Relaxed surfaces of Y2Si2O7 (P-1)

Miller indices refer to the conventional cell with roughly a = 6.6 Å, b = 6.6 Å, c = 12.0 Å, alpha = 94.5°, beta = 90.9°, gamma = 91.8°. A slab's termination, or an adsorbate's site, needn't be the most stable one. Unless it was free, the lattice is the bulk crystal's, which may come from another functional.

A (001) slab (28 O, 8 Si and 8 Y atoms), relaxed in r2SCAN+rVV10 with the first 19 atoms held:
44
Lattice="6.5895 0 0 -0.2037 6.6131 0 0 0 26.1394" pbc="T T F"
O 6.256 3.4 11.161
O 4.357 0.924 11.304
Y 1.788 4.437 11.482
Y 0.058 1.133 11.567
Si 5.19 4.592 11.569
O 2.034 2.185 11.683
Si 3.091 1.121 12.275
O 3.914 4.107 12.411
O 6.153 5.604 12.402
O 2.066 6.4 12.719
O 3.617 1.65 13.83
O 0.147 1.545 13.918
O 1.488 3.948 13.932
Y 0.3 5.957 14.478
Y 3.735 3.904 14.574
Si 0.563 2.859 14.745
O 4.624 5.971 14.675
Si 3.793 0.518 15.021
O 5.921 3.78 15.294
O 1.684 1.293 8.035
O 3.539 5.744 7.962
O 0.238 5.295 8.055
O 4.639 3.142 8.36
Y 0.33 3.171 8.494
Si 0.816 0.075 8.743
Si 3.757 4.433 8.839
Y 3.779 0.992 9.038
O 6.114 1.025 9.251
O 2.353 3.766 9.408
O 4.523 5.114 10.18
O 1.385 6.41 10.182
O 2.251 6.377 15.535
O 1.494 2.484 16.032
O 4.406 1.349 16.264
O 3.438 3.95 16.9
O -0.138 6.517 16.915
Si 2.121 3.111 17.446
Si 5.407 0.829 17.512
Y 5.537 4.283 17.613
Y 2.12 6.421 17.729
O 1.176 4.333 18.013
O 5.777 2.204 18.222
O 4.339 6.254 18.265
O 2.364 1.851 18.382

A (010) slab (56 O, 16 Si and 16 Y atoms), relaxed in r2SCAN+rVV10 with the first 42 atoms held:
88
Lattice="6.5895 0 0 0.1798 11.986 0 0 0 29.565" pbc="T T F"
O 1.315 0.506 12.046
O 4.984 8.045 12.121
Y 0.66 8.24 12.092
O 2.426 10.028 12.398
Si 0.813 1.978 12.466
Y 4.215 1.903 12.627
O 2.596 7.236 12.614
O 2.088 2.855 12.885
O 4.514 4.384 12.925
Y 2.268 5.027 12.919
O 6.67 5.755 12.986
Si 3.949 7.79 13.305
O 4.513 11.527 13.421
O 6.336 1.664 13.686
Si 3.247 10.575 13.693
Y 0.214 11.281 13.65
Si 5.439 5.279 13.948
O 0.303 8.97 14.243
O 4.491 6.598 14.302
O 3.773 9.065 14.341
O 2.19 11.247 14.708
O 3.968 2.278 14.857
O 2.386 4.46 15.224
O 5.856 4.556 15.322
O 1.667 6.928 15.263
Si 0.719 8.247 15.617
Y 5.944 2.245 15.915
Si 2.911 2.951 15.872
O 6.412 11.861 15.879
O 1.646 1.998 16.144
Si 2.209 5.735 16.26
O 6.077 7.77 16.579
Y 3.891 8.498 16.646
O 1.644 9.142 16.64
O 4.07 10.67 16.681
Y 1.944 11.623 16.938
O 3.562 6.289 16.951
Si 5.346 11.548 17.099
O 3.733 3.498 17.167
O 1.175 5.481 17.444
O 4.663 1.033 17.519
Y 5.499 5.286 17.473
O 4.68 2.182 8.424
O 6.101 8.249 8.37
O 1.647 6.352 8.563
O 2.514 3.816 8.662
Si 0.747 7.602 9.151
Si 3.359 2.513 9.302
O 0.186 11.409 9.322
Y 6.463 1.591 9.398
O 2.238 1.308 9.462
Si 2.411 5.213 9.498
Y 4.437 8.02 9.834
O 3.881 5.833 9.919
O 1.834 8.622 9.89
O 4.284 10.255 9.957
O 6.443 6.957 10.411
Y 2.163 11.026 10.408
Si 5.607 11.062 10.438
O 3.939 3.112 10.721
O 1.503 4.962 10.819
O 5 0.554 10.937
Y 5.702 4.845 10.982
O 6.534 2.758 11.327
O 6.496 10.257 11.548
O 6.252 3.268 18.017
O 6.214 10.768 18.238
O 0.979 0.985 18.628
Y 0.456 8.681 18.583
O 4.655 8.563 18.746
O 2.219 10.413 18.844
Si 0.551 2.464 19.127
Y 3.995 2.499 19.157
O 6.304 6.568 19.154
O 1.874 3.27 19.608
O 2.277 7.692 19.646
O 4.324 4.903 19.676
Y 1.722 5.506 19.731
O 3.74 0.232 20.103
Si 3.748 8.313 20.067
O 5.972 2.117 20.243
Y 6.285 11.934 20.167
Si 2.8 11.012 20.263
Si 5.411 5.923 20.414
O 3.645 9.709 20.903
O 4.511 7.174 21.002
O 1.478 11.344 21.141
O 6.646 5.277 21.195

A (001) slab (28 O, 8 Si and 8 Y atoms), relaxed in r2SCAN+rVV10:
44
Lattice="6.5895 0 0 -0.2037 6.6131 0 0 0 26.9957" pbc="T T F"
O 4.204 2 8.004
O 4.044 4.979 8.322
O 0.201 1.1 8.576
Y 2.476 1.075 8.946
O 1.573 5.495 8.906
Si 5.416 1.878 9.059
Y 5.921 5.554 9.22
Si 2.872 4.653 9.317
O 2.369 3.147 9.886
O 5.829 3.259 9.854
O 4.742 0.702 10.064
O 3.408 4.938 10.935
O 2.088 0.736 11.161
O 6.38 5.63 11.39
Si 2.786 3.463 11.511
Si 0.907 0.174 12.105
O 3.956 2.555 12.072
Y 5.95 3.531 12.118
Y 4.174 0.309 12.219
O 6.364 1.287 12.536
O 1.581 3.676 12.507
O 4.448 5.034 13.478
O 1.374 6.332 13.518
O 4.446 1.077 14.489
O 6.251 3.466 14.46
Y 1.852 4.444 14.777
Y 0.076 1.222 14.878
O 2.071 2.198 14.924
Si 5.119 4.579 14.891
Si 3.24 1.29 15.485
O 6.032 5.736 15.606
O 3.938 4.017 15.835
O 2.414 6.428 16.061
O 1.284 4.051 16.932
O 0.197 1.494 17.142
O 3.657 1.605 17.11
Si 3.154 0.1 17.679
Y -0.099 5.812 17.776
Si 0.61 2.875 17.936
Y 3.55 3.678 18.05
O 4.25 5.871 18.09
O 5.825 3.653 18.419
O 1.779 6.387 18.673
O 1.822 2.753 18.992

A (01-1) slab (56 O, 16 Si and 16 Y atoms), relaxed in r2SCAN+rVV10:
88
Lattice="6.5895 0 0 0.3835 13.2324 0 0 0 26.8636" pbc="T T F"
O 4.741 5.58 7.753
O 0.058 0.235 8.043
O 4.454 12.302 8.159
O 4.404 2.636 8.351
Y 2.765 6.035 8.442
O 0.607 6.61 8.448
O 5.521 9.052 8.565
O 3.012 8.165 8.676
Si 5.889 12.546 8.819
Si 5.841 5.807 8.907
Y 2.453 12.742 8.915
Y 1.008 9.172 8.97
O 2.033 1.801 9.251
Y 6.273 2.116 9.3
O 6.878 11.282 9.275
Si 3.353 2.689 9.535
Si 4.435 8.369 9.453
O 2.746 4.28 9.801
O 6.231 4.502 9.825
O 4.898 6.832 9.929
O 2.676 10.705 9.962
O 5.296 0.234 10.168
O 2.148 6.447 10.903
O 4.127 2.517 10.958
O 4.184 8.958 10.999
O 0.708 8.744 11.077
O 1.996 13.005 11.065
Si 2.643 4.896 11.335
Si 3.584 10.515 11.314
O 0.113 2.029 11.566
O 4.839 11.463 11.631
Y 0.556 11.193 11.651
Si 1.187 7.426 11.876
Y 5.947 4.041 12.075
O 4.039 5.141 12.071
Y 4.382 0.626 12.216
Si 1.022 0.82 12.15
O 1.631 4.178 12.306
O 6.547 6.523 12.433
O 2.525 10.522 12.528
Y 4.39 7.267 12.605
O 2.262 1.34 13.019
O 6.912 13.132 12.981
O 2.121 7.699 13.177
O 4.648 2.693 13.686
O 4.508 9.052 13.844
O 6.83 10.493 13.883
Y 2.379 3.125 14.258
O 4.628 13.103 14.335
O 0.222 3.869 14.431
O 5.138 6.214 14.557
Y 2.388 9.767 14.648
Si 5.747 9.572 14.713
O 2.73 5.251 14.793
Y 0.822 6.351 14.789
Si 5.583 2.966 14.988
O 2.314 12.162 15.232
Y 6.597 12.431 15.213
O 6.656 8.363 15.297
Si 4.126 5.496 15.528
Si 3.569 13.11 15.549
O 6.061 1.649 15.787
O 5.157 10.62 15.799
O 2.586 1.435 15.865
O 2.642 7.875 15.905
O 4.621 3.945 15.961
O 1.473 10.158 16.695
O 1.871 3.56 16.934
O 4.477 12.92 16.901
O 0.538 5.89 17.038
O 4.023 6.113 17.062
Si 3.416 7.704 17.328
Si 2.335 2.023 17.41
Y 0.496 8.277 17.563
O 4.736 8.591 17.613
O 6.864 12.342 17.588
Y 5.762 1.22 17.894
Y 4.7 10.883 17.949
Si 0.929 4.585 17.956
Si 1.264 11.079 18.045
O 3.758 2.227 18.188
O 1.248 1.341 18.299
O 6.162 3.782 18.416
Y 4.004 4.357 18.422
O 2.366 7.756 18.512
O 2.699 11.323 18.704
O 6.711 10.157 18.821
O 2.028 4.813 19.111

A (001) slab (56 O, 16 Si and 16 Y atoms), relaxed in r2SCAN+rVV10 with the first 51 atoms held:
88
Lattice="6.5895 0 0 -0.2037 6.6131 0 0 0 38.0893" pbc="T T F"
Si 3.091 1.121 12.275
O 3.914 4.107 12.411
O 6.153 5.604 12.402
O 2.066 6.4 12.719
O 3.617 1.65 13.83
O 0.147 1.545 13.918
O 1.488 3.948 13.932
Y 0.3 5.957 14.478
Y 3.735 3.904 14.574
Si 0.563 2.859 14.745
O 4.624 5.971 14.675
Si 3.793 0.518 15.021
O 5.921 3.78 15.294
O 2.236 6.4 15.519
O 1.511 2.403 16.032
O 4.335 1.42 16.287
O 3.406 4.036 16.8
O 6.514 0.042 17.025
Si 2.053 3.305 17.298
Si 5.283 0.964 17.574
O 1.019 4.465 17.644
Y 1.908 6.532 17.745
Y 5.343 4.479 17.841
O 5.7 2.278 18.401
O 4.154 6.488 18.387
O 2.23 2.173 18.489
O 3.577 4.036 19.6
O 6.079 4.832 19.917
O 1.729 6.329 19.908
Si 2.755 2.702 20.044
O 3.812 1.638 20.636
Y 5.788 2.69 20.752
Si 0.453 5.844 20.75
Y 3.855 5.998 20.837
O 1.49 2.899 21.015
O 6.18 0.423 21.158
O 4.507 4.195 22.084
O 0.956 5.311 22.185
O 6.076 2.47 23.111
O 3.973 6.607 23.253
Y 1.608 3.507 23.432
Y 6.468 0.203 23.517
Si 5.01 3.662 23.519
O 1.854 1.255 23.633
Si 2.911 0.191 24.224
O 3.734 3.177 24.361
O 5.973 4.674 24.352
O 1.886 5.47 24.669
O 3.437 0.72 25.779
O 6.556 0.615 25.867
O 1.308 3.018 25.882
O 1.685 1.346 8.038
O 0.25 5.339 8.022
O 3.527 5.806 7.976
O 4.634 3.205 8.363
Y 0.328 3.233 8.533
Si 0.818 0.115 8.716
Si 3.744 4.49 8.845
Y 3.771 1.07 9.029
O 6.103 1.046 9.225
O 2.357 3.809 9.431
O 4.496 5.166 10.201
O 1.368 6.445 10.173
O 6.317 3.456 10.991
O 4.354 1.057 11.305
Y 0.071 1.112 11.501
Y 1.816 4.5 11.523
Si 5.204 4.557 11.53
O 2.012 2.188 11.722
Y 0.159 5.046 26.42
O 4.478 4.967 26.508
Y 3.489 2.966 26.562
Si 0.409 1.919 26.705
Si 3.486 6.145 26.911
O 5.769 2.832 27.303
O 2.163 5.364 27.456
O 1.397 1.54 27.952
O 4.314 0.336 28.169
O 6.349 5.532 28.828
O 3.303 2.976 28.892
Si 1.99 2.112 29.408
Si 5.099 6.45 29.43
Y 5.424 3.293 29.557
Y 2.031 5.391 29.653
O 1.051 3.33 29.993
O 5.665 1.21 30.145
O 4.243 5.268 30.196
O 2.232 0.825 30.303

A (101) slab (56 O, 16 Si and 16 Y atoms), relaxed in r2SCAN+rVV10 with the first 36 atoms held:
88
Lattice="6.6162 0 0 -0.7213 13.7466 0 0 0 28.0864" pbc="T T F"
O 2.824 2.726 11.736
O 4.651 0.648 11.974
O 5.826 11.916 12.033
O 0.378 4.144 12.113
Y 0.928 8.288 12.126
O 5.412 9.19 12.228
O 3.573 5.277 12.362
O 6 6.52 12.54
O 1.286 13.529 12.457
Si 3.337 3.81 12.976
O 1.337 10.282 13.376
O 3.596 11.847 13.408
O 0.462 1.621 13.474
O 4.645 2.998 13.506
Y 4.178 7.309 13.675
Si 1.522 0.44 13.905
O 1.919 7.397 13.928
Y 5.742 10.626 13.904
Y 5.034 0.589 14.183
O 2.241 3.819 14.158
Si 2.637 10.775 14.182
Y -0.018 3.906 14.412
O 6.131 8.218 14.581
O 3.697 9.595 14.612
O 2.823 0.934 14.711
O -0.158 13.115 14.678
Si 0.823 7.405 15.111
O 4.775 4.695 15.546
O 2.153 11.433 15.629
O 0.587 5.939 15.725
O 5.364 2.025 15.858
Y 3.232 2.927 15.961
O 3.782 7.072 15.973
O -0.491 10.567 16.113
O 4.229 13.046 16.053
O 1.335 8.489 16.35
O 4.989 0.804 7.598
O 1.565 13.689 7.697
O 2.101 10.38 8.169
Y -0.553 13.434 8.194
Si 3.733 0.145 8.368
Y 4.15 10.267 8.516
O -0.389 11.216 8.538
O 3.834 12.524 8.935
Si 0.962 10.583 9.278
O 4.517 8.264 9.593
O 3.3 0.893 9.838
O 5.433 5.393 10.188
O 0.701 9.339 10.208
O 0.424 0.126 10.325
O 5.249 2.619 10.374
Y 3.489 6.205 10.405
O 1.389 11.87 10.396
O 3.754 10.403 10.622
O 1.286 6.272 10.773
Si 4.041 1.811 10.982
Si 4.341 8.976 11.05
Y 3.52 12.429 11.218
Y 0.471 2.199 11.333
Si -0.071 5.536 11.336
Si 0.342 12.744 11.313
O 3.224 8.019 11.749
O 0.936 3.196 16.337
Si 4.231 5.679 16.75
Y 3.688 9.016 16.753
Si 3.097 12.218 16.773
Y -0.082 12.533 16.868
Si 6.435 2.239 17.037
Si 0.119 9.404 17.104
O 2.874 4.943 17.314
O 0.405 0.812 17.464
Y 0.67 5.01 17.682
O 5.527 8.596 17.712
O 2.049 13.092 17.691
O 3.735 11.089 17.761
O 3.458 1.876 17.879
O 5.343 5.823 17.898
O 0.859 10.322 18.248
O 6.259 2.951 18.493
Si 3.197 0.632 18.809
O -0.396 12.438 19.151
O 4.549 -0.001 19.549
Y 0.009 0.949 19.57
Si 0.427 11.07 19.719
O 2.059 0.836 19.918
Y 3.991 11.528 19.892
O 1.873 11.273 20.389
O 5.786 10.411 20.488

A (-111) slab (84 O, 24 Si and 24 Y atoms), relaxed in r2SCAN+rVV10 with the first 46 atoms held:
132
Lattice="9.193 0 0 3.7833 13.0551 0 0 0 28.1282" pbc="T T F"
Y 10.774 5.708 11.8
Y 6.78 9.256 11.989
Y 6.227 2.666 12.352
Y 7.748 12.799 12.365
Y 5.249 5.96 12.611
O 10.969 10.236 12.587
O 0.092 0.089 12.706
O 1.852 3.724 12.661
O 4.675 9.484 12.758
O 8.356 3.05 12.938
O 6.185 0.362 12.973
O 3.011 7.036 13.029
O 9.404 8.145 13.086
O 4.484 3.945 13.187
O 6.913 7.35 13.185
O 8.309 10.506 13.237
O 3.121 1.579 13.439
Si 3.087 3.187 13.531
O 9.071 5.623 13.456
Si 9.735 9.725 13.481
Si 8.379 7.081 13.812
O 6.143 12.135 13.928
Si 8.325 4.196 14.072
Si 4.613 12.677 14.056
O 6.795 4.738 14.201
Si 4.559 9.791 14.316
Si 6.068 0.631 14.597
Si 3.203 7.147 14.647
O 6.034 2.239 14.689
O 3.867 11.249 14.673
O 4.629 6.366 14.891
O 6.025 9.523 14.943
O 8.454 12.927 14.942
O 3.534 8.728 15.042
O 9.927 9.837 15.099
O 0.798 0.767 15.19
O 2.97 3.456 15.155
O 9.062 3.728 15.422
O 8.263 7.389 15.37
O 7.303 0.094 15.468
O 1.969 6.637 15.541
Y 7.689 10.912 15.517
Y 2.928 1.151 15.776
Y 5.19 4.073 15.763
Y 6.158 7.617 16.139
Y 11.357 11.164 16.328
O 9.912 10.848 7.998
O 8.78 1.984 8.078
O 9.101 7.473 8.064
O 3.693 1.199 8.394
Y 11.19 7.386 8.425
O 6.476 8.136 8.383
Y 12.171 10.909 8.447
O 2.272 5.202 8.538
Y 1.667 0.965 8.55
O 6.187 1.794 8.616
Y 9.509 4.061 8.587
O 3.83 8.778 8.563
O 5.178 11.755 8.644
O 4.5 6.327 8.677
O 7.515 4.873 8.759
O 4.447 3.641 9.002
Si 7.647 1.386 9.099
Si 5.057 7.804 9.089
Si 7.964 7.973 9.058
O 11.705 12.843 9.2
Si 4.716 2.041 9.284
Si 3.724 5.01 9.351
Si 9.455 10.625 9.529
O 1.494 2.746 9.75
O 8.308 9.418 9.799
O 10.923 10.038 10.02
Si 7.63 5.326 10.279
Si 5.295 11.756 10.286
O 7.724 7 10.379
O 11.02 7.371 10.436
O 1.677 0.284 10.644
O 9.202 11.826 10.61
O 7.809 1.753 10.706
O 9.132 4.791 10.677
O 5.161 7.977 10.712
O 3.896 11.016 10.673
O 4.745 1.716 10.895
O 3.619 5.295 10.93
O 6.543 11.15 11.087
O 6.525 4.769 11.311
Y 3.076 8.902 11.344
Y 11.302 12.282 11.432
Y 0.695 2.09 11.653
Y 8.46 1.727 16.475
Y 1.636 4.591 16.696
Y 9.862 7.97 16.784
O 6.413 12.104 16.817
O 6.395 5.722 17.041
O 4.41 2.102 17.234
O 9.319 11.577 17.198
O 1.346 2.065 17.423
O 7.777 8.896 17.416
O 7.478 3.534 17.484
O 3.736 5.046 17.519
O 9.042 5.857 17.455
O 3.806 12.082 17.451
O 11.111 9.501 17.692
O 5.214 9.872 17.749
Si 7.643 5.117 17.842
Si 5.308 11.546 17.849
O 2.015 6.835 18.108
O 4.63 7.454 18.329
O 7.66 1.071 18.378
Si 3.483 6.247 18.6
Si 4.439 1.776 18.844
Si 9.214 11.862 18.777
O 1.233 4.03 18.928
Si 1.508 2.431 19.029
Si 7.881 9.069 19.039
O 4.707 0.176 19.126
Si 4.974 8.9 19.07
O 5.423 12 19.37
O 2.967 2.024 19.512
O 7.76 5.117 19.484
O 8.438 10.546 19.451
Y 12.622 12.811 19.541
Y 7.488 2.853 19.578
O 9.108 8.095 19.565
O 10.666 11.671 19.59
O 5.462 2.619 19.735
Y 9.96 5.964 19.681
O 6.462 8.736 19.745
Y 10.941 9.486 19.703
O 9.567 1.834 20.05
O 3.026 6.024 20.13
O 3.837 9.399 20.064

A (21-1) slab (112 O, 32 Si and 32 Y atoms), relaxed in r2SCAN+rVV10 with the first 86 atoms held:
176
Lattice="13.2379 0 0 -5.8806 13.7588 0 0 0 29.2815" pbc="T T F"
O 2.393 6.993 11.896
O -0.41 7.768 11.989
O 8.803 7.566 12.059
Si 1.836 11.225 12.114
O 11.078 2.379 12.286
Si -0.363 9.348 12.305
O 6.458 1.335 12.547
O 4.232 2.947 12.49
O 0.996 12.507 12.545
Y 1.936 2.316 12.672
Y 6.932 6.663 12.72
O 1.252 9.797 12.707
O 7.486 10.148 12.669
Y 0.382 5.816 12.847
O 3.35 11.281 12.757
O -2.056 5.298 12.925
O -0.091 1.092 12.973
Si -2.416 12.662 12.994
O 4.964 8.983 13.054
O -3.468 11.444 13.076
Si 4.29 12.602 13.125
Si 5.531 2.451 13.297
O 0.05 3.609 13.346
O 2.554 0.202 13.45
Si -1.002 2.391 13.428
O 4.856 6.07 13.368
O -1.361 9.755 13.497
Y -3.8 9.237 13.575
O 6.47 3.772 13.665
O 8.568 5.256 13.715
Y 2.889 8.39 13.703
O 2.334 4.905 13.754
Y -5.354 12.737 13.751
O 8.824 2.546 13.878
O 5.588 12.106 13.932
O 3.362 13.718 13.875
Si 10.184 5.705 14.118
O -1.257 12.674 14.136
Si 7.984 3.828 14.309
O -3.008 7.285 14.434
O 1.018 7.487 14.363
O 7.428 8.059 14.527
Y 0.747 13.566 14.542
Y 6.038 10.001 14.74
O 5.237 1.749 14.755
O 2.435 2.523 14.848
O 11.647 2.322 14.918
Si 4.681 5.98 14.973
O 8.042 10.893 15.145
Si 2.482 4.103 15.164
O 1.196 11.461 15.349
O 3.841 7.262 15.404
O 3.422 9.849 15.406
O 10.331 4.903 15.528
Y -1.1 10.83 15.531
Y 9.777 1.418 15.579
O 4.097 4.553 15.566
O 6.195 6.036 15.616
Y 3.227 0.571 15.706
O 0.788 0.054 15.784
O -3.127 9.606 15.832
O 7.809 3.738 15.913
O -0.623 6.2 15.935
Si 0.429 7.417 15.853
Si 7.135 7.357 15.984
O 7.701 0.825 16.227
Si 2.495 10.965 16.156
O -2.986 12.123 16.205
O -0.482 8.716 16.309
Si -4.037 10.905 16.287
Y -0.955 3.992 16.435
O 1.484 4.51 16.356
O 3.434 12.286 16.524
O 11.413 0.011 16.574
Y 5.733 3.145 16.562
Y -2.509 7.492 16.61
O -0.702 13.419 16.613
O 6.207 8.473 16.734
O 5.789 11.06 16.737
O 8.433 6.862 16.791
Si 13.029 0.46 16.977
O 1.587 7.43 16.995
O 3.863 2.242 17.222
Si 4.948 12.342 17.168
O -0.163 2.041 17.293
O 10.273 2.815 17.386
O 4.904 2.52 7.677
Y 2.888 3.408 7.826
O 2.243 1.521 8.298
O 1.148 4.375 8.59
O 7.306 4.624 8.744
O -3.012 12.763 9.127
Si 5.035 2.444 9.261
Y 6.219 6.421 9.311
Si 2.727 0.555 9.503
O 8.054 7.394 9.461
O 1.336 7.812 9.561
O 4.107 3.709 9.723
O 3.8 6.505 9.766
O 4.365 1.027 9.855
Y -0.832 7.624 9.941
O 6.521 2.418 9.979
Si 0.559 4.147 10.049
Si 7.357 3.87 10.144
O -2.862 8.718 10.088
O -0.558 2.931 10.186
O 10.354 6.255 10.211
O 8.339 10.555 10.185
Y -2.847 10.97 10.3
Si 9.309 7.519 10.442
Si 2.696 7.581 10.362
O 1.664 11.599 10.529
O -0.337 5.436 10.605
O 1.708 0.924 10.762
O 8.784 3.356 10.8
O 3.541 8.958 10.783
O 5.707 10.408 10.815
Y 0.13 13.25 10.779
Y 12.604 0.703 10.896
O -0.765 10.023 10.891
Y 10.9 4.34 10.985
O 6.546 4.982 11.108
O 5.896 7.716 11.077
O 1.722 4.056 11.21
Si 7.222 10.878 11.254
Si 5.048 9.054 11.416
O -1.767 12.653 11.533
Y 3.757 5.017 11.6
O 7.252 12.499 11.55
O 4.601 13.515 11.748
Y 9.006 1.44 12.078
Y 3.659 8.368 17.204
O 2.184 10.052 17.534
Y 8.908 4.791 17.681
O 8.552 10.914 17.748
O -0.467 11.068 17.731
Si 7.617 0.754 17.866
Si -0.437 12.689 18.028
O -2.294 5.752 18.072
O 6.769 2.093 18.205
O 6.119 4.826 18.174
Y 1.765 5.468 18.297
Y 0.062 9.105 18.385
O -5.688 13.544 18.39
O 9.124 0.851 18.499
O 3.881 6.452 18.481
O -2.281 8.884 18.519
Y 6.654 10.317 18.503
O 1.078 13.16 18.466
O -0.235 4.373 18.677
Si 3.356 2.289 18.839
O 5.12 11.968 18.752
Si 9.969 2.228 18.919
Y -3.607 12.597 18.982
O 2.312 3.553 19.071
Si 5.308 5.938 19.138
O -0.014 6.877 19.096
O -1.555 13.012 19.096
O 2.289 1.09 19.194
Si -1.132 5.661 19.233
Y 0.259 2.185 19.34
O 6.144 7.39 19.302
O 8.3 8.781 19.426
O 8.865 3.304 19.515
O 8.558 6.1 19.559
O 11.329 1.996 19.721
O 4.612 2.414 19.82
Si -3.3 9.253 19.778
Y 6.446 3.387 19.97
Si 7.63 7.364 20.021
O -3.441 10.804 20.154
O 5.359 5.184 20.537
O -1.72 5.433 20.692
O -2.816 8.288 20.984
Y 9.777 6.401 21.455
O 7.761 7.288 21.605

A (20-1) slab (112 O, 32 Si and 32 Y atoms), relaxed in r2SCAN+rVV10 with the first 70 atoms held:
176
Lattice="6.6162 0 0 -2.0511 24.6832 0 0 0 28.0845" pbc="T T F"
O -1.407 16.944 11.84
Si 1.122 7.333 11.939
O 1.134 18.526 11.905
O 4.026 22.375 11.904
Si 1.747 4.503 11.964
Y -1.077 19.141 12.044
O 1.302 0.075 12.081
O 2.259 6.144 12.099
Y 4.509 6.912 12.095
Si 2.434 19.441 12.14
O 2.007 8.701 12.174
O 3.003 15.752 12.184
Y 0.725 16.225 12.394
Y 3.232 13.397 12.502
O 0.953 13.87 12.712
O 1.95 20.921 12.722
O 4.706 4.864 12.815
Si 1.522 10.181 12.756
Y -0.552 22.71 12.801
O 1.697 23.478 12.796
Si 4.261 0.436 12.932
Y 5.034 10.481 12.852
O -0.069 7.247 12.992
O 2.823 11.096 12.991
Si 2.834 22.289 12.957
O 5.364 12.678 13.056
O 3.494 18.894 13.271
O 1.511 3.877 13.425
O -0.694 20.636 13.671
O 3.165 1.265 13.776
Si -0.271 13.733 13.81
O 5.569 0.221 13.878
Y 0.906 1.504 13.897
O -0.819 15.244 13.922
O 4.318 8.154 14.027
O 0.563 9.949 14.057
O 5.7 2.86 14.163
Y 3.975 16.6 14.188
O -0.688 17.883 14.207
Si 5.151 4.371 14.275
O 1.716 16.839 14.309
O 3.524 22.151 14.413
O 3.37 14.226 14.659
O -0.665 23.893 14.813
O 6.133 5.426 15.029
O 2.058 7.008 15.093
O 4.95 10.856 15.093
Si -0.005 20.497 15.127
Y -0.153 7.623 15.233
Si 0.62 17.668 15.152
Si 3.358 7.923 15.329
O 0.175 13.24 15.27
O 1.132 19.309 15.288
Y 3.382 20.076 15.283
O 3.927 4.233 15.372
O 0.88 21.866 15.363
Y 1.649 4.706 15.583
Y 4.156 1.879 15.691
O 1.878 2.352 15.901
O 2.874 9.403 15.911
Si 0.395 23.345 15.944
Y 0.372 11.192 15.99
O 2.621 11.96 15.985
O 3.579 18.028 16.004
Y 3.907 23.646 16.04
Si 3.758 10.771 16.146
Si 3.134 13.601 16.121
O 6.288 1.159 16.244
O -1.196 20.412 16.18
O 1.696 24.261 16.18
O 4.935 6.073 7.824
O 2.012 15.219 7.802
O 5.543 0.938 7.877
O -0.701 15.572 7.975
O 0.305 3.463 8.121
O 3.949 20.354 8.089
Y 3.984 14.634 8.38
O 3.888 12.549 8.476
O 1.106 17.522 8.537
O -0.338 22.159 8.524
Si 5.923 2.295 8.583
Si 0.751 15.723 8.622
O 2.416 5.241 8.719
O 5.347 9.153 8.651
Si 3.79 6.102 8.936
Y 3.322 18.635 8.855
Y 0.092 5.737 9
O 0.318 11.793 8.989
Si 0.291 18.731 9.102
O 1.213 20.019 9.088
O 4.503 2.848 9.182
Y 2.249 3.057 9.205
O 3.286 7.61 9.399
Y 0.558 9.89 9.507
O 2.955 10.211 9.538
Y 2.374 24.657 9.507
O 2.326 0.719 9.644
Si 4.13 9.016 9.647
Si 0.706 21.615 9.555
Y 4.372 21.761 9.582
O 3.649 16.587 9.674
O -1.1 18.718 9.739
O 2.074 22.46 9.715
Si 3.433 11.832 9.817
O 4.506 24.005 9.888
O 0.158 1.891 10.121
O 4.671 5.541 10.249
O 0.73 15.423 10.223
O 0.523 7.356 10.433
Si 0.951 0.412 10.471
O 2.31 12.713 10.612
Y 0.009 12.957 10.645
O 4.688 14.464 10.748
O 4.638 11.682 10.897
O 3.413 19.661 10.865
O -0.184 21.319 10.936
O 0.472 4.481 10.953
Si 4.172 15.971 11.048
O 2.84 3.567 11.212
O 4.681 8.922 11.189
Y 5.059 3.383 11.287
O 4.591 1.054 11.495
O 0.468 10.742 11.639
O 4.412 7.362 16.445
O 0.29 17.049 16.59
Y -0.178 14.72 16.798
O 0.199 9.182 16.896
O 2.04 14.536 16.872
Si 0.709 2.133 17.036
O 4.409 13.622 17.132
O 3.014 21.467 17.148
O 0.242 6.422 17.188
O -0.584 23.125 17.22
O 0.193 3.64 17.336
Y 4.871 5.146 17.44
O 2.571 5.39 17.473
Si 3.93 17.691 17.613
O 4.357 10.748 17.652
O 0.21 12.563 17.835
O 4.15 2.681 17.861
O 4.723 16.213 17.964
O 4.94 18.782 18.196
Si 1.448 6.271 18.268
O 3.93 24.069 18.346
O 1.232 1.516 18.41
Si 0.751 9.088 18.438
O 2.555 17.384 18.44
O 0.755 20.327 18.37
O 1.926 7.893 18.546
Y -1.542 21.026 18.502
Si 2.123 21.172 18.53
Y 4.323 8.214 18.578
Y 0.455 18.13 18.578
O 1.595 10.493 18.686
Y 2.632 15.047 18.88
O 0.377 15.255 18.902
O 1.617 22.768 18.996
Si 2.539 24.055 18.982
O 4.563 6.311 19.095
Si 1.091 12.002 19.149
Y 4.789 12.367 19.084
Y -0.493 24.152 19.23
O -0.466 8.95 19.433
O 2.465 12.863 19.366
O 3.774 0.581 19.547
Si 4.13 2.381 19.462
Si -1.043 15.809 19.502
O 0.993 5.554 19.608
O 3.168 20.628 19.56
Y 0.896 3.469 19.704
O 4.576 14.641 19.964
O -1.12 22.433 19.996
O 5.582 2.532 20.109
O -0.663 17.165 20.208
O 2.869 2.885 20.283
O -0.055 12.031 20.261
